Relaxed structures from a DFT study of a Si vacancy near the interface of pseudomorphic Si0.75Ge0.25 on Si(001)

They can include metastable forms and reference structures, such as a clean host or a free molecule. Learned potentials proposed many of the starting structures, and made any amorphous part.

A periodic cell (Ge60Si419), relaxed in HSE06:
479
Lattice="12.174 12.174 0 -12.174 12.174 0 0 0 32.9198" pbc="T T T"
Si -0.612 1.855 0.69
Ge -1.832 5.475 0.713
Si 1.829 6.684 0.707
Si -6.706 7.925 0.705
Si 5.469 7.928 0.704
Ge -3.055 9.134 0.71
Ge 9.121 9.135 0.712
Ge 0.631 10.308 0.686
Si -7.904 11.562 0.714
Si 4.27 11.568 0.714
Si -4.261 12.772 0.682
Si 7.915 12.775 0.685
Si -0.609 14.03 0.689
Si -9.137 15.204 0.709
Si 3.038 15.206 0.71
Si -5.494 16.461 0.687
Si 6.679 16.465 0.688
Ge -1.829 17.648 0.713
Si 1.829 18.854 0.708
Ge 0.629 22.479 0.69
Ge 0.011 0.024 2.084
Si -1.208 3.631 2.105
Si 2.404 4.848 2.057
Si -6.069 6.111 2.056
Si 6.107 6.111 2.051
Si -2.426 7.309 2.12
Si 1.23 8.479 2.106
Si -7.318 9.736 2.087
Si 4.856 9.741 2.085
Si -3.707 10.979 2.083
Si 8.471 10.981 2.085
Ge 0.016 12.2 2.083
Si -8.514 13.386 2.078
Si 3.66 13.392 2.08
Ge -4.862 14.616 2.079
Ge 7.311 14.622 2.081
Si -1.201 15.806 2.105
Si 2.407 17.022 2.062
Si -2.419 19.484 2.119
Si 1.231 20.647 2.108
Ge 4.249 5.496 3.434
Si -4.265 6.71 3.44
Ge 4.249 17.67 3.443
Si -4.26 18.886 3.433
Si -3.011 3.029 3.482
Si 0.6 4.273 3.457
Si -0.595 7.894 3.474
Si 3.038 9.141 3.463
Si -5.504 10.348 3.461
Si 6.67 10.357 3.459
Ge -1.869 11.569 3.488
Ge 10.305 11.569 3.498
Si -10.31 12.78 3.465
Si 1.864 12.789 3.467
Si -6.703 13.964 3.458
Si 5.47 13.976 3.461
Si -3.007 15.201 3.474
Si 0.605 16.45 3.465
Si -0.591 20.066 3.481
Si 3.039 21.302 3.466
Si 3.609 7.323 4.833
Si -4.879 8.514 4.796
Si 7.299 8.521 4.783
Si -1.207 9.711 4.822
Si -9.71 10.966 4.819
Si 2.465 10.98 4.823
Si -6.083 12.17 4.837
Si 6.091 12.184 4.836
Ge -3.636 17.053 4.848
Si 3.611 19.491 4.849
Si -1.198 21.884 4.831
Ge 1.205 2.429 4.865
Ge -3.646 4.878 4.86
Si 0 6.076 4.851
Si -2.447 13.415 4.891
Si 9.718 13.416 4.9
Ge 1.21 14.61 4.879
Ge -7.304 15.795 4.87
Ge 4.868 15.8 4.887
Si 0.01 18.251 4.863
Si 1.818 6.686 6.213
Ge -6.692 7.878 6.217
Ge 5.481 7.888 6.194
Ge -3.035 9.076 6.21
Ge 0.607 10.381 6.215
Si -7.914 11.602 6.19
Si 4.262 11.632 6.192
Si -4.276 12.803 6.216
Si 7.885 12.814 6.232
Si 1.824 18.858 6.239
Ge -3.038 21.257 6.204
Ge 0.622 22.542 6.231
Si -0.642 1.82 6.276
Si 3.028 3.043 6.275
Si -1.791 5.464 6.254
Si -0.644 14 6.281
Si 3.028 15.226 6.3
Si -5.461 16.42 6.253
Si 6.706 16.422 6.279
Si -1.787 17.636 6.255
Si -1.22 3.648 7.636
Si 2.426 4.877 7.603
Si -2.445 7.244 7.63
Si 1.194 8.508 7.56
Ge -7.292 9.785 7.608
Ge 4.89 9.802 7.579
Ge -3.627 10.973 7.626
Ge 8.54 10.975 7.626
Si -8.525 13.382 7.599
Si 3.656 13.4 7.631
Si -4.857 14.602 7.601
Si 7.302 14.608 7.636
Si 2.427 17.054 7.642
Si -6.093 18.223 7.604
Si 6.083 18.221 7.644
Si -2.447 19.422 7.615
Si 1.211 20.676 7.597
Si -0.001 0.027 7.656
Si -0.006 12.205 7.658
Si -1.221 15.825 7.65
Ge 2.994 9.181 8.949
Si -6.689 13.995 8.93
Si 0.614 4.267 8.983
Si 4.26 5.442 8.958
Si -4.261 6.644 8.99
Ge -0.607 7.918 9.013
Si 6.705 10.349 9.009
Si -5.46 10.352 9.011
Si 10.377 11.574 9.043
Si -10.334 12.809 8.996
Si 1.831 12.807 9.001
Si 5.476 14.019 9.001
Si -3.058 15.198 9.004
Si 9.129 15.202 9.006
Si 0.606 16.441 9.018
Si 4.262 17.616 9.011
Si -4.271 18.817 8.956
Ge -0.623 20.089 9.012
Ge 3.007 21.328 9.022
Si -1.797 11.575 9.052
Si 1.261 2.473 10.349
Ge 3.645 7.307 10.323
Si -7.299 15.779 10.302
Si -3.71 17.021 10.345
Si -3.67 4.84 10.37
Si 0.049 6.066 10.381
Ge -4.855 8.502 10.39
Ge 7.307 8.479 10.37
Si -1.208 9.757 10.437
Si -9.801 11.001 10.398
Si 2.377 10.985 10.378
Ge -6.06 12.203 10.379
Ge 6.119 12.187 10.402
Si -2.455 13.39 10.393
Si 9.744 13.393 10.385
Si 1.252 14.627 10.372
Si 4.873 15.813 10.402
Si 0.007 18.249 10.401
Ge 3.652 19.445 10.428
Si -1.234 21.927 10.43
Si 3.078 3.087 11.717
Ge -1.824 5.517 11.745
Si -5.539 16.428 11.709
Ge -1.887 17.673 11.743
Ge -0.557 1.813 11.754
Si 1.865 6.664 11.758
Si 5.459 7.834 11.756
Si -6.678 7.884 11.811
Si 9.11 9.14 11.791
Si -3.038 9.171 11.796
Si 0.636 10.314 11.796
Ge 4.22 11.54 11.788
Ge -7.953 11.616 11.788
Si -4.25 12.826 11.813
Si 7.964 12.801 11.801
Ge -0.581 13.959 11.763
Si 3.049 15.213 11.775
Si 6.702 16.435 11.766
Si 1.794 18.838 11.807
Si 0.596 22.515 11.783
Si 2.885 5.005 13.078
Si 5.669 5.914 13.084
Si 1.291 8.473 13.137
Si 7.387 14.649 13.136
Si -4.902 14.675 13.136
Si 1.179 20.678 13.136
Ge -1.044 3.721 13.191
Si -2.463 7.346 13.151
Ge 4.875 9.641 13.196
Ge -7.32 9.729 13.194
Si -3.661 10.989 13.164
Si 8.522 10.96 13.164
Si 0.028 12.112 13.174
Si 3.635 13.394 13.161
Si -8.565 13.483 13.157
Ge -1.234 15.825 13.188
Si 2.445 17.026 13.159
Si 6.1 18.244 13.168
Si -2.64 19.452 13.152
Si 0.015 24.316 13.173
Si -2.981 3.121 14.531
Si 0.945 4.358 14.485
Si -4.27 6.742 14.533
Ge -0.591 7.936 14.515
Si -1.821 11.555 14.523
Si 10.352 11.554 14.52
Si 1.875 12.645 14.531
Si -10.34 12.774 14.521
Ge 5.518 14.006 14.527
Si -3.114 15.259 14.542
Si 0.65 16.39 14.529
Si 4.264 17.651 14.53
Si -4.548 18.781 14.489
Ge -0.719 20.072 14.505
Si 3.116 8.814 14.601
Si 6.723 10.329 14.556
Si -5.488 10.456 14.562
Ge -6.802 14.301 14.576
Si 2.979 21.277 14.555
Ge 1.276 2.467 15.913
Si -3.642 4.915 15.903
Ge 0.089 6.066 15.926
Si 7.267 8.474 15.9
Si -4.88 8.586 15.899
Si -1.218 9.766 15.921
Si 2.49 10.774 15.895
Si -9.752 10.957 15.897
Si 6.092 12.136 15.92
Si -6.149 12.313 15.915
Ge -2.469 13.402 15.906
Ge 9.733 13.412 15.905
Ge 1.25 14.526 15.915
Si 4.883 15.853 15.919
Si -3.732 17.07 15.904
Ge 0.002 18.219 15.926
Si 3.648 19.472 15.904
Si -1.248 21.929 15.92
Si 3.803 6.859 16
Si -7.46 16.321 16.004
Si -0.595 1.857 17.296
Si 3.076 3.115 17.348
Si -1.814 5.467 17.277
Si -6.697 7.935 17.257
Si 5.484 7.867 17.315
Si -3.045 9.142 17.272
Si 9.105 9.103 17.261
Si 0.625 10.333 17.273
Si 4.259 11.522 17.267
Si -7.933 11.589 17.266
Si -4.316 12.796 17.302
Si 7.886 12.77 17.294
Si -0.62 13.993 17.308
Si 3.083 15.213 17.294
Si -5.515 16.495 17.324
Si 6.712 16.454 17.268
Si -1.886 17.64 17.277
Si 1.851 18.872 17.299
Si 0.597 22.531 17.265
Si 1.895 6.667 17.365
Si 0.004 0.011 18.634
Si -6.082 6.105 18.626
Si -2.421 7.309 18.625
Si 4.861 9.716 18.649
Si -7.307 9.758 18.625
Si 8.509 10.936 18.633
Si -3.669 10.961 18.639
Si 0.006 12.161 18.642
Si -8.505 13.412 18.649
Si 3.661 13.366 18.631
Si 7.296 14.614 18.636
Si -1.242 15.828 18.643
Si 2.441 17.036 18.647
Si -2.436 19.477 18.646
Si 1.222 20.709 18.635
Si -1.227 3.658 18.664
Si 1.24 8.526 18.657
Si -4.903 14.629 18.65
Si -6.048 18.286 18.731
Si 2.405 4.86 18.753
Si -4.253 6.701 19.99
Si -0.602 7.909 20
Si -9.128 9.146 19.995
Si 3.046 9.138 20.029
Si -5.485 10.348 20.003
Si 6.693 10.334 20.006
Si -1.831 11.562 19.995
Si 10.344 11.562 19.987
Si -10.348 12.8 19.998
Si 1.828 12.783 20
Si -6.697 14.002 20.03
Si 5.477 13.992 19.999
Si -3.061 15.222 20.008
Si 9.118 15.212 20.007
Si 0.598 16.441 19.994
Si 4.27 17.657 19.997
Si -0.603 20.09 19.995
Si 0.572 4.256 20.066
Si 4.269 5.484 20.051
Si -4.227 18.887 20.061
Si 1.206 2.424 21.39
Si -3.659 4.873 21.36
Si -0.017 6.099 21.393
Si 3.651 7.313 21.394
Si -4.868 8.521 21.359
Si 7.312 8.536 21.396
Si -1.22 9.737 21.359
Si -9.735 10.97 21.359
Si 2.435 10.967 21.376
Si -6.083 12.17 21.374
Si 6.088 12.168 21.362
Si -2.44 13.39 21.358
Si 9.733 13.382 21.36
Si 1.212 14.613 21.354
Si -7.303 15.826 21.395
Si 4.868 15.825 21.356
Si -3.641 17.04 21.39
Si 0.003 18.266 21.361
Si 3.655 19.486 21.354
Si -1.215 21.917 21.357
Si -0.622 1.814 22.736
Si 3.037 3.043 22.741
Si -1.843 5.482 22.738
Si 1.819 6.702 22.743
Si -6.695 7.913 22.72
Si 5.481 7.92 22.746
Si -3.045 9.13 22.724
Si 9.142 9.143 22.739
Si 0.603 10.352 22.725
Si -7.914 11.569 22.729
Si 4.263 11.571 22.73
Si -4.257 12.779 22.73
Si 7.912 12.777 22.726
Si -0.612 14.002 22.719
Si 3.039 15.223 22.716
Si -5.472 16.434 22.745
Si 6.692 16.434 22.721
Si -1.813 17.652 22.736
Si 1.83 18.876 22.718
Si 0.61 22.528 22.719
Si -1.225 3.65 24.089
Si 2.429 4.872 24.096
Si 6.089 6.089 24.098
Si -2.445 7.307 24.094
Si 1.211 8.53 24.095
Si -7.304 9.739 24.083
Si 4.869 9.747 24.096
Si -3.65 10.954 24.09
Si 8.526 10.963 24.099
Si -0.005 12.178 24.084
Si 12.169 12.169 24.094
Si -8.523 13.391 24.094
Si 3.65 13.4 24.083
Si -4.864 14.603 24.095
Si 7.303 14.607 24.082
Si -1.211 15.824 24.091
Si 2.434 17.048 24.08
Si 6.084 18.261 24.082
Si -2.43 19.481 24.09
Si 1.218 20.7 24.08
Si -4.268 6.696 25.45
Si -9.131 9.133 25.442
Si -5.48 10.347 25.446
Si 1.824 12.788 25.443
Si 5.477 14.002 25.443
Si 9.125 15.215 25.449
Si 0.614 16.437 25.448
Si 4.259 17.653 25.442
Si -0.605 20.09 25.448
Si 0.602 4.262 25.451
Si 4.259 5.479 25.452
Si -0.615 7.916 25.452
Si 3.041 9.137 25.45
Si 6.697 10.351 25.454
Si -1.826 11.567 25.451
Si 10.348 11.567 25.461
Si -10.351 12.784 25.451
Si -6.695 13.998 25.451
Si -3.039 15.215 25.451
Si -4.255 18.87 25.452
Si 1.215 2.437 26.811
Si -3.658 4.867 26.808
Si -0.005 6.089 26.811
Si 3.65 7.308 26.806
Si -4.873 8.522 26.808
Si 7.307 8.522 26.81
Si -1.219 9.742 26.812
Si -9.739 10.957 26.806
Si 2.433 10.964 26.807
Si -6.089 12.171 26.809
Si 6.084 12.178 26.808
Si -2.433 13.392 26.815
Si 9.739 13.395 26.816
Si 1.22 14.612 26.809
Si -7.305 15.825 26.808
Si 4.869 15.827 26.803
Si -3.652 17.04 26.81
Si 0.001 18.262 26.808
Si 3.65 19.48 26.8
Si -1.217 21.912 26.813
Si -0.608 1.832 28.175
Si 3.044 3.046 28.169
Si -1.832 5.475 28.169
Si 1.825 6.699 28.167
Si -6.699 7.911 28.162
Si 5.478 7.911 28.163
Si -3.047 9.134 28.169
Si 9.13 9.132 28.173
Si 0.61 10.351 28.167
Si -7.916 11.566 28.17
Si 4.259 11.569 28.17
Si -4.265 12.782 28.169
Si 7.908 12.784 28.171
Si -0.605 14.004 28.172
Si 3.048 15.219 28.167
Si -5.481 16.432 28.17
Si 6.69 16.432 28.169
Si -1.827 17.648 28.168
Si 1.828 18.872 28.166
Si 0.612 22.523 28.169
Si -1.219 3.656 29.538
Si 2.436 4.874 29.526
Si 6.078 6.084 29.526
Si -2.443 7.302 29.523
Si 1.221 8.526 29.527
Si -7.304 9.734 29.521
Si 4.873 9.736 29.52
Si -3.655 10.96 29.531
Si 8.52 10.96 29.531
Si -12.169 12.176 29.527
Si 0.006 12.177 29.528
Si -8.523 13.395 29.531
Si 3.654 13.397 29.532
Si -4.876 14.605 29.532
Si 7.297 14.607 29.532
Si -1.217 15.827 29.536
Si 2.438 17.047 29.525
Si 6.076 18.259 29.525
Si -2.44 19.473 29.525
Si 1.222 20.698 29.528
Si 0.616 4.266 30.89
Si 4.255 5.48 30.897
Si -4.274 6.697 30.88
Si -0.611 7.908 30.874
Si -9.121 9.124 30.888
Si 3.055 9.126 30.886
Si -5.485 10.349 30.886
Si 6.691 10.35 30.887
Si -1.823 11.574 30.883
Si 10.351 11.574 30.884
Si -10.346 12.783 30.893
Si 1.829 12.784 30.892
Si -6.702 14.001 30.899
Si 5.474 14.003 30.902
Si -3.05 15.213 30.89
Si 9.123 15.215 30.891
Si 0.617 16.438 30.888
Si 4.255 17.654 30.897
Si -4.272 18.87 30.882
Si -0.61 20.08 30.875
Si -3.681 4.868 32.234
Si 0.018 6.099 32.243
Si -4.902 8.514 32.239
Si 7.274 8.515 32.239
Si -1.222 9.735 32.216
Si -9.7 10.959 32.238
Si 2.477 10.961 32.236
Si -3.679 17.04 32.236
Si 0.021 18.27 32.242
Si -1.221 21.908 32.216
Si 1.219 2.438 32.252
Si 3.649 7.305 32.264
Si -6.09 12.17 32.255
Si 6.087 12.172 32.257
Si -2.431 13.392 32.257
Si 9.742 13.393 32.256
Si 1.222 14.612 32.252
Si -7.319 15.827 32.262
Si 4.856 15.829 32.263
Si 3.649 19.477 32.266

A periodic cell (Ge60Si419, charge -1, net moment 1 μB), relaxed in HSE06:
479
Lattice="12.174 12.174 0 -12.174 12.174 0 0 0 32.9198" pbc="T T T"
Si -0.611 1.855 0.691
Ge -1.832 5.476 0.714
Si 1.829 6.684 0.708
Si -6.706 7.926 0.706
Si 5.468 7.927 0.706
Ge -3.055 9.135 0.713
Ge 9.12 9.134 0.713
Ge 0.63 10.307 0.689
Si -7.905 11.564 0.715
Si 4.27 11.566 0.714
Si -4.26 12.773 0.685
Si 7.914 12.774 0.685
Si -0.609 14.029 0.691
Si -9.136 15.205 0.711
Si 3.038 15.205 0.711
Si -5.494 16.461 0.688
Si 6.679 16.463 0.689
Ge -1.829 17.647 0.714
Si 1.83 18.856 0.708
Ge 0.63 22.481 0.69
Ge 0.013 0.026 2.087
Si -1.206 3.632 2.106
Si 2.405 4.849 2.06
Si -6.069 6.11 2.055
Si 6.106 6.11 2.053
Si -2.425 7.31 2.123
Si 1.23 8.478 2.109
Si -7.318 9.738 2.088
Si 4.855 9.739 2.088
Si -3.705 10.979 2.088
Si 8.47 10.979 2.087
Ge 0.014 12.199 2.088
Si -8.514 13.388 2.08
Si 3.66 13.389 2.08
Ge -4.863 14.617 2.083
Ge 7.309 14.619 2.082
Si -1.202 15.805 2.108
Si 2.407 17.022 2.062
Si -2.421 19.482 2.12
Si 1.232 20.65 2.109
Ge 4.249 5.496 3.439
Si -4.266 6.711 3.441
Ge 4.248 17.67 3.444
Si -4.261 18.884 3.436
Si -3.011 3.029 3.48
Si 0.601 4.275 3.46
Si -0.594 7.894 3.478
Si -9.134 9.133 3.468
Si 3.038 9.137 3.468
Si -5.506 10.351 3.463
Si 6.669 10.354 3.462
Ge -1.869 11.568 3.498
Ge 10.305 11.568 3.498
Si -10.309 12.783 3.468
Si 1.867 12.784 3.47
Si -6.703 13.967 3.463
Si 5.469 13.971 3.464
Si -3.007 15.202 3.48
Si 0.606 16.448 3.465
Si -0.591 20.065 3.478
Si 3.609 7.32 4.841
Si -4.881 8.517 4.795
Si 7.296 8.517 4.788
Si -1.203 9.709 4.832
Si -9.706 10.972 4.825
Si 2.465 10.976 4.829
Si -6.083 12.174 4.843
Si 6.088 12.177 4.841
Si 3.611 19.493 4.848
Si -1.198 21.882 4.828
Ge 1.207 2.433 4.871
Ge -3.646 4.878 4.859
Si 0.002 6.076 4.857
Si -2.451 13.417 4.899
Si 9.717 13.417 4.897
Ge 1.212 14.606 4.877
Ge -7.304 15.797 4.879
Ge 4.868 15.798 4.886
Ge -3.637 17.052 4.855
Si 0.01 18.251 4.862
Si 1.819 6.682 6.224
Ge -6.695 7.883 6.216
Ge 5.481 7.883 6.204
Ge -3.04 9.079 6.21
Ge 0.615 10.371 6.229
Si -7.913 11.614 6.202
Si 4.262 11.618 6.204
Si -4.282 12.811 6.229
Si 7.885 12.814 6.229
Si 1.825 18.858 6.237
Ge -3.037 21.254 6.203
Ge 0.62 22.541 6.227
Si -0.644 1.822 6.274
Si 3.028 3.048 6.286
Si -1.794 5.464 6.255
Si -0.638 13.997 6.281
Si 3.03 15.221 6.299
Si -5.462 16.424 6.264
Si 6.706 16.422 6.277
Si -1.785 17.636 6.255
Si -0.001 0.026 7.649
Si -1.223 3.648 7.637
Si 2.427 4.878 7.62
Si -2.452 7.246 7.626
Si 1.204 8.498 7.583
Ge -7.291 9.789 7.611
Ge 4.883 9.788 7.599
Ge -3.628 10.975 7.629
Ge 8.54 10.974 7.621
Si -8.519 13.396 7.618
Si 3.655 13.394 7.633
Si -4.865 14.61 7.621
Si 7.299 14.606 7.635
Si -1.214 15.822 7.646
Si 2.429 17.051 7.638
Si -6.093 18.223 7.622
Si 6.079 18.222 7.639
Si -2.446 19.421 7.616
Si 1.213 20.677 7.596
Si -0.004 12.202 7.661
Si 0.605 4.265 8.99
Si 4.261 5.442 8.983
Si -4.268 6.646 8.986
Ge -0.618 7.911 9.012
Ge 3.006 9.139 8.995
Si 6.712 10.344 9.009
Si -5.462 10.36 9.016
Si 10.377 11.575 9.034
Si -10.343 12.811 8.992
Si 1.834 12.797 9.006
Si -6.697 14.029 8.971
Si 5.474 14.014 9.001
Si -3.046 15.202 9.002
Si 9.124 15.201 9.005
Si 0.613 16.437 9.014
Si 4.261 17.615 9.007
Si -4.263 18.819 8.964
Ge -0.618 20.09 9.012
Ge 3.007 21.331 9.022
Si -1.796 11.574 9.055
Si -3.696 17.018 10.346
Si 1.255 2.466 10.351
Si -3.684 4.841 10.364
Si 0.036 6.067 10.384
Ge 3.657 7.268 10.4
Ge -4.855 8.505 10.388
Ge 7.309 8.482 10.379
Si -1.208 9.753 10.437
Si -9.796 11.009 10.395
Si 2.378 10.972 10.384
Ge -6.059 12.213 10.385
Ge 6.114 12.179 10.4
Si -2.453 13.392 10.392
Si 9.735 13.387 10.38
Si 1.252 14.621 10.371
Si -7.307 15.811 10.369
Si 4.866 15.81 10.399
Si 0.021 18.247 10.396
Ge 3.659 19.446 10.424
Si -1.224 21.934 10.424
Ge -0.575 1.81 11.749
Si 3.028 3.113 11.747
Ge -1.845 5.511 11.741
Si -5.507 16.478 11.739
Ge -1.868 17.678 11.739
Si 1.833 6.611 11.792
Si 5.511 7.794 11.801
Si -6.675 7.888 11.811
Si 9.129 9.147 11.784
Si -3.038 9.171 11.798
Si 0.635 10.302 11.8
Ge 4.222 11.525 11.793
Ge -7.954 11.627 11.792
Si -4.247 12.835 11.817
Si 7.955 12.796 11.799
Ge -0.579 13.957 11.765
Si 3.046 15.207 11.775
Si 6.69 16.433 11.764
Si 1.805 18.84 11.805
Si 0.605 22.521 11.78
Si -2.469 7.344 13.149
Si 1.285 8.453 13.133
Si 7.342 14.633 13.133
Si -4.894 14.691 13.13
Si 1.222 20.693 13.131
Ge -1.151 3.687 13.192
Si 2.712 4.945 13.189
Si 5.849 5.953 13.207
Ge 4.887 9.623 13.194
Ge -7.304 9.741 13.191
Si -3.657 10.995 13.161
Si 8.525 10.958 13.162
Si 0.024 12.104 13.172
Si 3.62 13.38 13.158
Si -8.576 13.497 13.153
Ge -1.228 15.827 13.186
Si 2.448 17.025 13.157
Si 6.097 18.245 13.166
Si -2.54 19.486 13.152
Si 0.013 24.319 13.171
Si -3.051 3.1 14.534
Si 0.793 4.309 14.463
Si -4.276 6.744 14.533
Ge -0.597 7.929 14.518
Si -1.821 11.555 14.524
Si 10.352 11.555 14.519
Si 1.868 12.63 14.531
Si -10.344 12.779 14.522
Ge 5.49 13.993 14.529
Si -3.107 15.265 14.544
Si 0.656 16.388 14.528
Si 4.264 17.651 14.531
Si -4.398 18.828 14.475
Ge -0.652 20.094 14.505
Si 3.123 8.783 14.588
Si 6.728 10.325 14.558
Si -5.481 10.47 14.562
Ge -6.809 14.335 14.559
Si 3.006 21.289 14.556
Ge 1.245 2.466 15.912
Si -3.66 4.913 15.905
Ge 0.06 6.048 15.925
Si 7.299 8.477 15.899
Si -4.881 8.593 15.896
Si -1.221 9.763 15.919
Si 2.493 10.75 15.884
Si -9.747 10.963 15.896
Si 6.088 12.13 15.92
Si -6.152 12.338 15.899
Ge -2.466 13.405 15.903
Ge 9.72 13.407 15.908
Ge 1.252 14.519 15.911
Si 4.876 15.849 15.919
Si -7.477 16.394 15.941
Si -3.699 17.087 15.904
Ge 0.017 18.222 15.926
Si 3.654 19.475 15.903
Si -1.234 21.935 15.922
Si 3.818 6.807 15.96
Si -0.607 1.849 17.302
Si 3.078 3.14 17.304
Si -1.832 5.469 17.282
Si 1.897 6.655 17.333
Si -6.694 7.94 17.257
Si 5.488 7.853 17.283
Si -3.048 9.145 17.271
Si 0.626 10.326 17.266
Si 4.255 11.511 17.261
Si -7.928 11.602 17.258
Si -4.319 12.805 17.293
Si 7.88 12.765 17.298
Si -0.617 13.991 17.307
Si 3.08 15.209 17.294
Si -5.523 16.515 17.284
Si 6.701 16.454 17.272
Si -1.866 17.638 17.283
Si 1.861 18.873 17.302
Si -3.056 21.287 17.266
Si 0.604 22.537 17.268
Si 0 0.011 18.64
Si -6.086 6.108 18.628
Si -2.432 7.31 18.627
Si 1.241 8.51 18.637
Si 4.866 9.7 18.629
Si -7.307 9.768 18.619
Si 8.514 10.938 18.64
Si -3.673 10.969 18.632
Si 0.009 12.156 18.635
Si -8.51 13.436 18.622
Si 3.66 13.359 18.626
Si 7.293 14.613 18.636
Si -4.907 14.65 18.624
Si -1.231 15.826 18.646
Si 2.444 17.035 18.649
Si -2.428 19.479 18.645
Si 1.225 20.711 18.634
Si -1.234 3.657 18.663
Si 2.402 4.86 18.737
Si -6.044 18.288 18.717
Si 4.269 5.485 20.035
Si -4.259 6.704 19.994
Si -0.602 7.907 19.99
Si 3.047 9.129 20.011
Si -9.125 9.151 19.992
Si 6.69 10.327 19.998
Si -5.486 10.353 19.999
Si -1.832 11.562 19.988
Si 10.345 11.562 19.995
Si -10.343 12.811 19.987
Si 1.829 12.78 19.996
Si -6.699 14.013 20.009
Si 5.474 13.988 19.997
Si -3.065 15.226 19.994
Si 9.114 15.212 20.009
Si 0.604 16.439 19.999
Si 4.269 17.658 20
Si -0.599 20.091 19.996
Si 0.571 4.258 20.057
Si -4.226 18.887 20.053
Si -1.22 9.736 21.35
Si -2.443 13.393 21.348
Si 1.206 2.428 21.384
Si -3.661 4.874 21.36
Si -0.017 6.098 21.386
Si 3.652 7.31 21.384
Si -4.872 8.526 21.358
Si 7.312 8.533 21.391
Si -9.734 10.979 21.351
Si 2.437 10.959 21.364
Si -6.086 12.181 21.36
Si 6.087 12.163 21.356
Si 9.732 13.384 21.363
Si 1.215 14.609 21.354
Si -7.303 15.83 21.384
Si 4.868 15.823 21.355
Si -3.64 17.042 21.384
Si 0.005 18.266 21.361
Si 3.654 19.49 21.353
Si -1.215 21.916 21.36
Si -0.62 1.817 22.734
Si 3.038 3.047 22.734
Si -1.842 5.483 22.734
Si 1.82 6.702 22.735
Si -6.697 7.916 22.72
Si 5.48 7.918 22.739
Si -3.044 9.131 22.719
Si 9.14 9.141 22.738
Si 0.604 10.35 22.717
Si -7.913 11.574 22.721
Si 4.262 11.567 22.724
Si -4.259 12.782 22.721
Si 7.909 12.775 22.724
Si -0.614 14.002 22.713
Si 3.04 15.221 22.717
Si -5.473 16.435 22.737
Si 6.691 16.433 22.721
Si -1.813 17.652 22.733
Si 1.831 18.878 22.718
Si 0.613 22.532 22.715
Si -1.224 3.652 24.087
Si 2.429 4.873 24.091
Si 6.088 6.088 24.094
Si -2.445 7.309 24.09
Si 1.211 8.529 24.089
Si -7.305 9.744 24.079
Si 4.869 9.745 24.091
Si -3.651 10.957 24.082
Si 8.525 10.962 24.097
Si -0.005 12.177 24.077
Si 12.17 12.171 24.092
Si -8.523 13.394 24.089
Si 3.65 13.396 24.08
Si -4.865 14.605 24.088
Si 7.302 14.606 24.081
Si -1.211 15.824 24.088
Si 2.435 17.048 24.079
Si 6.083 18.262 24.081
Si -2.43 19.48 24.088
Si 1.219 20.704 24.078
Si 0.603 4.263 25.449
Si 4.259 5.479 25.448
Si -4.268 6.696 25.448
Si -0.615 7.916 25.448
Si -9.13 9.136 25.441
Si 3.04 9.137 25.446
Si -5.48 10.349 25.442
Si -1.827 11.568 25.445
Si -10.35 12.786 25.448
Si 1.823 12.787 25.439
Si -6.695 13.999 25.446
Si 5.476 14.001 25.442
Si -3.04 15.215 25.447
Si 9.125 15.215 25.447
Si 0.613 16.437 25.446
Si 4.259 17.653 25.442
Si -4.257 18.87 25.45
Si -0.605 20.091 25.446
Si 6.695 10.349 25.451
Si 10.348 11.568 25.458
Si 1.215 2.439 26.809
Si -3.658 4.867 26.806
Si -0.005 6.09 26.809
Si 3.649 7.308 26.803
Si -4.873 8.523 26.805
Si 7.306 8.521 26.808
Si -1.22 9.743 26.808
Si -9.739 10.96 26.805
Si 2.432 10.964 26.804
Si -6.089 12.173 26.806
Si 6.084 12.177 26.807
Si -2.433 13.392 26.811
Si 9.739 13.396 26.815
Si 1.22 14.612 26.806
Si -7.305 15.826 26.805
Si 4.869 15.827 26.802
Si -3.653 17.04 26.808
Si 0.001 18.263 26.806
Si 3.65 19.481 26.799
Si -1.217 21.913 26.812
Si -0.608 1.832 28.174
Si 3.045 3.046 28.167
Si -1.832 5.475 28.167
Si 1.825 6.7 28.165
Si -6.699 7.912 28.161
Si 5.477 7.91 28.162
Si -3.047 9.134 28.167
Si 9.13 9.132 28.171
Si 0.609 10.352 28.165
Si -7.916 11.567 28.169
Si 4.257 11.569 28.168
Si -4.265 12.782 28.167
Si 7.908 12.784 28.169
Si -0.605 14.004 28.17
Si 3.047 15.219 28.166
Si -5.481 16.432 28.168
Si 6.69 16.432 28.168
Si -1.827 17.649 28.166
Si 1.828 18.873 28.164
Si 0.612 22.524 28.167
Si 0.005 0.002 29.527
Si -1.219 3.656 29.538
Si 2.436 4.875 29.525
Si 6.078 6.084 29.525
Si -2.443 7.302 29.522
Si 1.22 8.527 29.526
Si -7.304 9.736 29.52
Si 4.871 9.736 29.519
Si -3.655 10.96 29.53
Si 8.52 10.96 29.53
Si 0.005 12.177 29.526
Si -8.522 13.396 29.531
Si 3.653 13.396 29.532
Si -4.876 14.605 29.531
Si 7.297 14.607 29.532
Si -1.217 15.828 29.535
Si 2.437 17.047 29.524
Si 6.077 18.259 29.524
Si -2.441 19.473 29.524
Si 1.221 20.699 29.527
Si 0.616 4.267 30.89
Si 4.255 5.48 30.897
Si -4.274 6.697 30.88
Si -0.612 7.909 30.874
Si -9.121 9.125 30.888
Si 3.054 9.126 30.886
Si -5.485 10.349 30.886
Si 6.69 10.35 30.886
Si -1.823 11.574 30.883
Si 10.351 11.574 30.884
Si -10.346 12.784 30.892
Si 1.829 12.784 30.892
Si -6.701 14.001 30.9
Si 5.474 14.002 30.901
Si -3.049 15.213 30.89
Si 9.123 15.215 30.891
Si 0.617 16.439 30.889
Si 4.255 17.654 30.896
Si -4.273 18.869 30.882
Si -0.61 20.081 30.875
Si -3.681 4.868 32.235
Si 0.019 6.099 32.244
Si -4.902 8.515 32.24
Si 7.273 8.515 32.239
Si -1.222 9.735 32.217
Si -9.7 10.96 32.238
Si 2.475 10.961 32.237
Si -3.68 17.039 32.236
Si 0.02 18.271 32.243
Si -1.221 21.909 32.217
Si 1.22 2.438 32.253
Si 3.649 7.305 32.265
Si -6.089 12.171 32.257
Si 6.086 12.171 32.257
Si -2.431 13.392 32.258
Si 9.742 13.393 32.257
Si 1.221 14.612 32.253
Si -7.318 15.827 32.262
Si 4.856 15.828 32.262
Si 3.649 19.478 32.265
